Relaxed crystal structures

Zn(N3)2 (C2), relaxed in HSE06:
{"group": "C2", "cell": {"a": 11.184, "b": 5.771, "c": 7.26, "beta": 115.97}, "sites": [["Zn", "4c", 0.1419, 0, 0.9296], ["N", "2a", 0, 0.4592, 0], ["N", "2a", 0, 0.6538, 0], ["N", "2a", 0, 0.8652, 0], ["N", "2b", 0, 0.1672, 0.5], ["N", "4c", 0.0802, 0.175, 0.6683], ["N", "4c", 0.1656, 0.6645, 0.5158], ["N", "4c", 0.1947, 0.6843, 0.6843], ["N", "4c", 0.2243, 0.7098, 0.8654]]}
